Relaxed surfaces of SiN3Al3C (P3m1)

Miller indices refer to the conventional cell with roughly a = 3.1 Å, c = 10.0 Å. A slab's termination, or an adsorbate's site, needn't be the most stable one. Unless it was free, the lattice is the bulk crystal's, which may come from another functional.

A (10-10) slab (12 Al, 4 C, 12 N and 4 Si atoms), relaxed in r2SCAN with the first 16 atoms held:
32
Lattice="3.0977 0 0 0 10.0108 0 0 0 22.8623" pbc="T T F"
N 1.549 1.826 9.643
Al 1.549 4.936 9.643
N 1.549 6.816 9.643
Si 1.549 10.008 9.643
Al 0 2.429 10.537
N 0 4.31 10.537
Al 0 7.446 10.537
C 0 9.474 10.537
N 0 1.826 12.325
Al 0 4.936 12.325
N 0 6.816 12.325
Si 0 10.008 12.325
Al 1.549 2.429 13.22
N 1.549 4.31 13.22
Al 1.549 7.446 13.22
C 1.549 9.474 13.22
N 0 1.774 7.023
N 0 6.79 7.004
Al 0 5.059 7.184
Si 0 0.132 7.254
Al 1.549 2.41 7.797
N 1.549 4.271 7.791
Al 1.549 7.386 7.779
C 1.549 9.407 7.798
N 1.549 1.781 14.999
Al 1.549 4.87 15.134
N 1.549 6.791 15.055
Si 1.549 9.977 15.086
Al 0 2.452 15.748
Al 0 7.601 15.707
N 0 4.217 15.853
C 0 9.478 15.874

A (11-20) slab (21 Al, 7 C, 21 N and 7 Si atoms), relaxed in r2SCAN:
56
Lattice="5.3654 0 0 0 10.0108 0 0 0 23.2131" pbc="T T F"
C 1.804 9.473 6.945
N 5.359 1.758 7.005
N 1.786 4.22 6.967
N 0.03 6.776 6.987
Al 1.67 2.449 7.074
Al 0.186 5.019 7.143
Al 1.627 7.585 7.139
Si 0.193 0.103 7.239
Al 2.692 4.916 8.436
N 2.681 1.811 8.509
Al 4.449 2.431 8.472
N 4.475 4.304 8.49
N 2.674 6.806 8.48
Al 4.457 7.418 8.455
C 4.448 9.438 8.515
Si 2.676 10.005 8.471
N 1.797 4.317 10.047
N 5.349 1.823 10.054
Al 1.777 2.434 10.06
Al 0.003 4.934 10.066
N 5.35 6.812 10.056
Al 1.778 7.435 10.063
C 1.79 9.471 10.057
Si 0.002 10.006 10.076
N 2.671 1.825 11.607
Al 4.461 2.424 11.607
N 4.47 4.304 11.607
Al 2.681 4.931 11.607
N 2.677 6.81 11.607
Al 4.464 7.438 11.607
C 4.458 9.467 11.607
Si 2.671 10.007 11.607
Al 0.003 4.934 13.147
Al 1.778 7.435 13.15
Si 0.002 10.006 13.137
N 5.349 1.823 13.159
Al 1.777 2.434 13.153
N 1.797 4.317 13.166
N 5.35 6.812 13.157
C 1.79 9.471 13.157
N 2.681 1.811 14.704
Al 4.449 2.431 14.742
N 4.475 4.304 14.723
N 2.674 6.806 14.733
C 4.448 9.438 14.699
Si 2.676 10.005 14.742
Al 2.692 4.916 14.777
Al 4.457 7.418 14.758
Si 0.193 0.103 15.974
Al 1.67 2.449 16.139
Al 0.186 5.019 16.071
Al 1.627 7.585 16.074
N 5.359 1.758 16.208
N 1.786 4.22 16.246
N 0.03 6.776 16.226
C 1.804 9.473 16.268

A (0001) slab (6 Al, 2 C, 6 N and 2 Si atoms), relaxed in r2SCAN with the first 8 atoms held:
16
Lattice="3.0977 0 0 -1.5488 2.6827 0 0 0 31.914" pbc="T T F"
N 0 1.788 11.807
Al 0 0 12.433
N 0 0 14.313
Al 0 1.788 14.943
C 0 1.788 16.971
Si 0 0 17.506
N 0 0 19.334
Al 0 1.788 19.937
C 0 1.788 7.117
Si 0 0 7.478
N 0 0 9.341
Al 0 1.788 9.913
N 0 1.788 21.833
Al 0 0 22.435
N 0 0 24.343
Al 0 1.788 24.983

A (11-21) slab (42 Al, 14 C, 42 N and 14 Si atoms), relaxed in r2SCAN with the first 44 atoms held:
112
Lattice="10.4791 0 0 -2.7471 10.3732 0 0 0 24.5527" pbc="T T F"
N 1.287 0.341 10.301
N -0.087 5.527 10.301
Al 0.947 3.951 10.393
Al -0.426 9.138 10.393
N 2.744 4.427 10.681
N 1.371 9.614 10.681
Al 4.257 1.127 10.776
Al 2.884 6.314 10.776
N 6.053 1.603 11.064
N 4.68 6.79 11.064
Al 7.113 0.034 11.16
Al 5.74 5.22 11.16
C 9.05 0.547 11.47
C 7.677 5.733 11.47
Si 9.103 2.411 11.552
Si 7.73 7.597 11.552
N 0.371 2.873 11.832
N -1.003 8.06 11.832
Al 1.405 1.297 11.924
Al 0.031 6.484 11.924
N 3.202 1.773 12.211
N 1.828 6.96 12.211
Al 3.341 3.66 12.307
Al 1.968 8.847 12.307
N 5.137 4.136 12.594
N 3.764 9.322 12.594
Al 6.198 2.566 12.691
Al 4.824 7.753 12.691
C 8.135 3.079 13.001
C 6.761 8.266 13.001
Si 8.188 4.943 13.083
Si 6.814 10.13 13.083
N 0.829 0.22 13.362
N -0.545 5.406 13.362
Al 0.489 3.83 13.454
Al -0.884 9.016 13.454
N 2.286 4.306 13.742
N 0.913 9.492 13.742
Al 3.799 1.006 13.838
Al 2.426 6.193 13.838
N 5.595 1.482 14.125
N 4.222 6.668 14.125
Al 5.282 5.099 14.221
Al 3.908 10.286 14.221
Si 9.144 4.824 7.128
Si 7.776 10.004 7.149
N 1.647 0.304 7.271
N 0.274 5.493 7.27
Al 1.483 4.206 7.511
Al 0.111 9.391 7.51
N 3.209 4.543 7.622
N 1.836 9.729 7.622
Al 4.844 1.108 7.921
Al 3.469 6.294 7.92
N 6.502 1.717 8.039
N 5.128 6.902 8.037
Al 7.586 0.327 8.31
Al 6.213 5.512 8.307
C 9.495 0.688 8.364
C 8.122 5.874 8.371
Si 9.563 2.608 8.47
Si 8.19 7.788 8.48
N 0.849 2.96 8.738
N -0.525 8.145 8.736
Al 1.848 1.373 8.788
Al 0.475 6.558 8.786
N 3.645 1.881 9.108
N 2.271 7.067 9.11
Al 3.801 3.761 9.203
Al 2.427 8.948 9.203
N 5.599 4.253 9.513
N 4.224 9.439 9.512
Al 6.661 2.7 9.608
Al 5.285 7.887 9.606
C 8.591 3.214 9.946
C 7.214 8.401 9.948
Si 8.658 5.081 10.039
Si 7.281 10.273 10.042
C 8.598 0.373 14.425
C 7.164 5.639 14.517
Si 7.32 7.462 14.532
Si 8.636 2.208 14.61
N -1.453 7.901 14.805
N -0.146 2.759 14.914
Al 0.917 1.172 15.031
Al -0.43 6.354 15.054
N 2.703 1.657 15.243
N 1.392 6.819 15.313
Al 2.846 3.512 15.437
Al 1.455 8.708 15.46
N 4.682 3.997 15.658
N 3.303 9.212 15.728
Al 4.377 7.647 15.801
Al 5.614 2.393 15.877
C 6.31 8.254 16.149
Si 6.436 10.199 16.126
C 7.571 2.107 16.223
N 0.37 0.116 16.397
Al -0.001 3.913 16.387
N -1.155 5.287 16.444
Si 7.631 5.652 16.386
Al -1.464 8.89 16.528
Al 3.285 0.677 16.734
N 1.722 4.195 16.749
Al 2.225 5.913 16.739
C 7.42 7.587 16.708
N 0.298 9.278 16.765
C 7.888 0.96 16.933
Al 5.166 5.167 17.018
Al 6.151 0.111 17.132
N 3.896 6.446 17.132
N 4.856 1.332 17.192
